Relaxed structures: Pm-3m LaPd3(110) on Pmmn CuTe(001)

4 cells of LaPd3(110) on 8 of CuTe(001), with [001] along [120]; the film is strained by +3.7% and −0.9% in the plane and −0.9% along its normal. The learned potential PET-MAD placed the film on the substrate, for up to three pairs of terminations. DFT then relaxed up to 6 Å on each side of the interface, with the rest of the substrate held and the rest of the film rigid, and the same atoms of each slab alone.

The interface (32 Cu, 16 La, 48 Pd and 32 Te atoms), relaxed in r2SCAN+rVV10:
128
Lattice="3.1949 7.9688 0 -9.5846 7.9688 0 0 0 36" pbc="T T F"
Te -1.6 3.971 6.55
Te -7.99 7.956 6.55
Te -4.795 7.956 6.55
Te -1.6 7.956 6.55
Te 1.595 7.956 6.55
Te -7.99 11.94 6.55
Te -4.795 11.94 6.55
Te -1.6 11.94 6.55
Cu -1.596 1.979 8.213
Cu -4.791 5.963 8.213
Cu -1.596 5.963 8.213
Cu 1.599 5.963 8.213
Cu -7.986 9.947 8.213
Cu -4.791 9.947 8.213
Cu -1.596 9.947 8.213
Cu -4.791 13.932 8.213
Cu -3.189 3.976 8.731
Cu 0.006 3.976 8.731
Cu -6.384 7.96 8.731
Cu -3.189 7.96 8.731
Cu 0.006 7.96 8.731
Cu -6.384 11.945 8.731
Cu -3.189 11.945 8.731
Cu -6.384 15.929 8.731
Te -0.003 1.985 10.385
Te -6.393 5.969 10.385
Te -3.198 5.969 10.385
Te -0.003 5.969 10.385
Te -6.393 9.953 10.385
Te -3.198 9.953 10.385
Te -0.003 9.953 10.385
Te -6.393 13.938 10.385
Te -4.702 3.996 13.508
Te -1.535 4.037 13.509
Te 1.489 3.962 13.506
Te -8.073 7.916 13.521
Te 1.59 7.944 13.5
Te -4.735 7.967 13.53
Te -1.471 7.966 13.517
Te -4.904 11.913 13.54
Cu -1.496 2.018 15.091
Cu -4.662 5.975 15.098
Cu -8.293 9.892 15.13
Cu -4.851 9.933 15.149
Cu -1.333 9.986 15.112
Cu -5.011 13.904 15.131
Cu 1.431 5.943 15.166
Cu -1.314 6.018 15.211
Cu -6.443 7.897 15.538
Cu -3.184 11.945 15.493
Cu -2.993 4.094 15.649
Cu -3.04 7.962 15.584
Cu -6.605 11.878 15.632
Cu 2.989 7.87 15.726
Cu 0.021 3.975 15.842
Cu 0.15 8.023 15.788
Te -3.115 9.976 17.133
Te -6.379 5.914 17.154
Te -6.514 9.87 17.213
Te -3.177 6.016 17.398
Te 0.069 10.088 17.398
Te -0.085 1.903 17.498
Te -6.356 13.883 17.454
Te 0.043 6.001 17.612
Pd 0.565 3.698 19.435
Pd -1.957 4.634 19.359
Pd -4.961 5.655 19.431
Pd 2.452 7.684 19.357
Pd -0.135 8.399 19.446
Pd -7.586 6.519 19.452
Pd -3.414 9.634 19.642
Pd -5.874 10.581 19.596
La -1.045 11.04 20.599
Pd -1.426 2.126 20.73
La -2.598 7.141 20.654
La -8.167 9.121 20.664
La -6.649 13.044 20.72
Pd 0.18 6.071 20.801
Pd -5.447 8.048 20.838
Pd -3.801 12.122 20.849
Pd 0.779 3.594 22.232
Pd -2.039 4.605 22.186
Pd -4.755 5.582 22.212
Pd -7.666 6.621 22.239
Pd 2.361 7.591 22.186
Pd -0.427 8.604 22.213
Pd -3.178 9.576 22.312
Pd -6.021 10.59 22.306
La -1.427 2.118 23.641
Pd -1.004 11.082 23.633
La 0.169 6.1 23.676
Pd -2.615 7.079 23.65
La -5.418 8.069 23.677
Pd -8.224 9.085 23.655
La -3.799 12.097 23.68
Pd -6.617 13.087 23.672
Pd 0.775 3.613 25.12
Pd -2.015 4.599 25.126
Pd -4.816 5.606 25.12
Pd -7.606 6.591 25.126
Pd 2.372 7.598 25.12
Pd -0.418 8.583 25.126
Pd -3.219 9.59 25.12
Pd -6.009 10.575 25.126
La -2.623 7.093 26.545
La -8.214 9.086 26.545
La -1.026 11.078 26.545
La -6.617 13.07 26.545
Pd -1.425 2.114 26.659
Pd 0.173 6.098 26.659
Pd -5.418 8.09 26.659
Pd -3.821 12.075 26.659
Pd 0.731 3.631 28.124
Pd -1.979 4.584 28.127
Pd -4.86 5.623 28.124
Pd -7.57 6.576 28.127
Pd 2.328 7.615 28.124
Pd -0.381 8.568 28.127
Pd -3.263 9.607 28.124
Pd -5.972 10.561 28.127
Pd -2.619 7.094 29.314
Pd -8.21 9.086 29.314
Pd -1.022 11.078 29.314
Pd -6.613 13.07 29.314
La -1.42 2.117 29.519
La 0.178 6.102 29.519
La -5.413 8.094 29.519
La -3.816 12.078 29.519

The strained slab of Pm-3m LaPd3(110) alone (16 La and 48 Pd atoms), relaxed in r2SCAN+rVV10:
64
Lattice="3.1949 7.9688 0 -9.5846 7.9688 0 0 0 23.04" pbc="T T F"
Pd 0.66 3.634 6.53
Pd -1.923 4.579 6.53
Pd -4.933 5.627 6.53
Pd -7.517 6.572 6.53
Pd 2.258 7.619 6.53
Pd -0.327 8.563 6.53
Pd -3.334 9.611 6.53
Pd -5.918 10.556 6.53
La -2.628 7.095 7.588
La -8.219 9.087 7.589
La -1.03 11.079 7.586
La -6.622 13.071 7.587
Pd -1.431 2.114 7.757
Pd 0.168 6.099 7.757
Pd -5.424 8.091 7.757
Pd -3.826 12.076 7.757
Pd 0.804 3.603 9.247
Pd -2.058 4.612 9.247
Pd -4.786 5.595 9.246
Pd -7.649 6.604 9.248
Pd 2.402 7.587 9.247
Pd -0.461 8.597 9.247
Pd -3.189 9.579 9.246
Pd -6.052 10.589 9.248
La -1.425 2.117 10.631
La 0.172 6.101 10.632
Pd -2.622 7.096 10.631
La -5.418 8.093 10.632
Pd -8.214 9.088 10.632
Pd -1.025 11.081 10.631
La -3.821 12.078 10.631
Pd -6.616 13.073 10.631
Pd 0.773 3.616 12.097
Pd -2.017 4.601 12.103
Pd -4.818 5.608 12.097
Pd -7.608 6.593 12.103
Pd 2.37 7.6 12.097
Pd -0.42 8.585 12.103
Pd -3.221 9.592 12.097
Pd -6.011 10.578 12.103
La -2.626 7.096 13.522
La -8.217 9.088 13.522
La -1.028 11.08 13.522
La -6.619 13.072 13.522
Pd -1.427 2.116 13.636
Pd 0.171 6.1 13.636
Pd -5.42 8.093 13.636
Pd -3.823 12.077 13.636
Pd 0.728 3.633 15.101
Pd -1.981 4.586 15.104
Pd -4.862 5.625 15.101
Pd -7.572 6.578 15.104
Pd 2.326 7.618 15.101
Pd -0.384 8.571 15.104
Pd -3.265 9.61 15.101
Pd -5.975 10.563 15.104
Pd -2.622 7.096 16.292
Pd -8.213 9.088 16.292
Pd -1.024 11.08 16.292
Pd -6.615 13.072 16.292
La -1.422 2.12 16.496
La 0.175 6.104 16.496
La -5.416 8.096 16.496
La -3.818 12.081 16.496

The interface (32 Cu, 16 La, 48 Pd and 32 Te atoms), relaxed in r2SCAN+rVV10:
128
Lattice="3.1949 7.9688 0 -9.5846 7.9688 0 0 0 38.4" pbc="T T F"
Te -1.6 3.971 7.433
Te -7.99 7.956 7.433
Te -4.795 7.956 7.433
Te -1.6 7.956 7.433
Te 1.595 7.956 7.433
Te -7.99 11.94 7.433
Te -4.795 11.94 7.433
Te -1.6 11.94 7.433
Cu -1.596 1.979 9.096
Cu -4.791 5.963 9.096
Cu -1.596 5.963 9.096
Cu 1.599 5.963 9.096
Cu -7.986 9.947 9.096
Cu -4.791 9.947 9.096
Cu -1.596 9.947 9.096
Cu -4.791 13.932 9.096
Cu -3.189 3.976 9.614
Cu 0.006 3.976 9.614
Cu -6.384 7.96 9.614
Cu -3.189 7.96 9.614
Cu 0.006 7.96 9.614
Cu -6.384 11.945 9.614
Cu -3.189 11.945 9.614
Cu -6.384 15.929 9.614
Te -0.003 1.985 11.268
Te -6.393 5.969 11.268
Te -3.198 5.969 11.268
Te -0.003 5.969 11.268
Te -6.393 9.953 11.268
Te -3.198 9.953 11.268
Te -0.003 9.953 11.268
Te -6.393 13.938 11.268
Te -1.627 3.978 14.353
Te -4.821 8.023 14.433
Te -1.636 7.965 14.379
Te 1.579 7.952 14.407
Te -1.681 11.944 14.375
Te -7.914 12.013 14.351
Te -8.025 7.867 14.457
Te -4.795 11.971 14.514
Cu -7.789 9.958 15.859
Cu -1.806 1.994 15.977
Cu -4.899 5.986 15.965
Cu -1.439 5.963 15.969
Cu 1.36 5.982 16.043
Cu -1.44 9.946 15.983
Cu -4.95 9.985 16.124
Cu -4.694 13.917 16.198
Cu 0.042 3.9 16.362
Cu -3.271 4.016 16.436
Cu -3.192 7.878 16.509
Cu 3.108 7.907 16.524
Cu -6.39 7.956 16.643
Cu -0.043 7.988 16.613
Cu -3.136 11.901 16.648
Cu -6.483 12.044 16.643
Te -0.103 2.072 18.084
Te -3.095 5.848 18.154
Te -3.203 9.821 18.183
Te -0.068 5.977 18.349
Te -6.638 9.987 18.281
Te -6.388 14.045 18.331
Te -6.194 5.953 18.361
Te 0.007 9.967 18.367
Pd -0.884 3.849 19.954
Pd -0.019 7.946 20.153
Pd -4.879 9.733 20.168
Pd -4.681 14.2 20.335
La 0.063 0.98 21.141
La 1.679 5.01 21.129
La -3.894 7.133 21.103
La -2.266 11.184 21.083
Pd -2.671 2.297 21.351
Pd -1.245 6.003 21.472
Pd -6.634 8.251 21.502
Pd -5.204 11.944 21.59
Pd -6.148 5.625 22.632
Pd -1.654 8.631 22.6
Pd -0.508 3.556 22.726
Pd -3.404 4.661 22.706
Pd 1.082 7.562 22.687
Pd -4.335 9.55 22.813
Pd -7.415 10.595 22.763
Pd -5.819 14.55 22.785
Pd 0.039 1.102 24.124
Pd 1.637 5.101 24.133
Pd -3.94 7.08 24.127
Pd -2.298 11.123 24.091
La -1.147 6.115 24.244
La 0.452 10.088 24.209
La -6.73 8.089 24.255
La -5.123 12.066 24.288
Pd -0.551 3.614 25.649
Pd -3.346 4.61 25.649
Pd -6.142 5.606 25.649
Pd 1.047 7.598 25.649
Pd -1.749 8.594 25.649
Pd -4.544 9.59 25.649
Pd -7.34 10.586 25.649
Pd -5.742 14.571 25.649
La 0.045 1.131 27.075
La 1.643 5.116 27.075
La -3.948 7.108 27.075
La -2.351 11.093 27.075
Pd -1.13 6.092 27.162
Pd -6.721 8.084 27.162
Pd 0.467 10.076 27.162
Pd -5.124 12.068 27.162
Pd -3.271 4.589 28.469
Pd -1.674 8.573 28.469
Pd -7.265 10.566 28.469
Pd -5.667 14.55 28.469
Pd -0.604 3.63 28.634
Pd -6.195 5.622 28.634
Pd 0.993 7.614 28.634
Pd -4.598 9.606 28.634
Pd -0.106 1.141 29.86
Pd 1.491 5.125 29.86
Pd -4.1 7.118 29.86
Pd -2.503 11.102 29.86
La -1.247 6.1 30.186
La -6.838 8.092 30.186
La 0.35 10.085 30.186
La -5.241 12.077 30.186
Pd -3.96 4.745 31.048
Pd -2.362 8.729 31.048
Pd -7.953 10.721 31.048
Pd -6.356 14.706 31.048

The strained slab of Pm-3m LaPd3(110) alone (16 La and 48 Pd atoms), relaxed in r2SCAN+rVV10:
64
Lattice="3.1949 7.9688 0 -9.5846 7.9688 0 0 0 24" pbc="T T F"
Pd 0.705 7.638 6.562
Pd -4.916 9.607 6.572
Pd -1.369 3.756 6.828
Pd -3.754 13.726 6.824
La -0.041 1.12 7.532
La 1.585 5.078 7.521
La -3.98 7.073 7.53
La -2.458 11.084 7.522
Pd -1.201 6.212 7.84
Pd -6.829 8.195 7.844
Pd 0.151 9.943 7.811
Pd -5.407 11.938 7.811
Pd -3.32 4.594 9
Pd -5.739 14.559 9.014
Pd -7.433 10.585 9.146
Pd -5.986 5.575 9.248
Pd 1.104 7.558 9.199
Pd -1.874 8.602 9.155
Pd -4.54 9.558 9.215
Pd -0.449 3.6 9.267
Pd 0.05 1.07 10.515
Pd 1.688 5.107 10.528
Pd -3.924 7.064 10.531
Pd -2.326 11.067 10.524
La -1.142 6.098 10.647
La -6.744 8.077 10.644
La 0.458 10.089 10.614
La -5.122 12.089 10.62
Pd -0.543 3.604 12.058
Pd -3.338 4.6 12.058
Pd -6.134 5.596 12.058
Pd 1.055 7.588 12.058
Pd -1.741 8.584 12.058
Pd -4.536 9.58 12.058
Pd -7.332 10.576 12.058
Pd -5.734 14.561 12.058
La 0.053 1.121 13.483
La 1.651 5.106 13.483
La -3.94 7.098 13.483
La -2.343 11.082 13.483
Pd -1.122 6.082 13.57
Pd -6.713 8.074 13.57
Pd 0.475 10.066 13.57
Pd -5.116 12.058 13.57
Pd -3.264 4.579 14.877
Pd -1.666 8.563 14.877
Pd -7.257 10.556 14.877
Pd -5.66 14.54 14.877
Pd -0.596 3.62 15.043
Pd -6.187 5.612 15.043
Pd 1.001 7.604 15.043
Pd -4.59 9.596 15.043
Pd -0.099 1.131 16.269
Pd 1.499 5.115 16.269
Pd -4.092 7.108 16.269
Pd -2.495 11.092 16.269
La -1.24 6.09 16.594
La -6.831 8.082 16.594
La 0.358 10.074 16.594
La -5.233 12.067 16.594
Pd -3.952 4.734 17.456
Pd -2.355 8.719 17.456
Pd -7.946 10.711 17.456
Pd -6.348 14.695 17.456
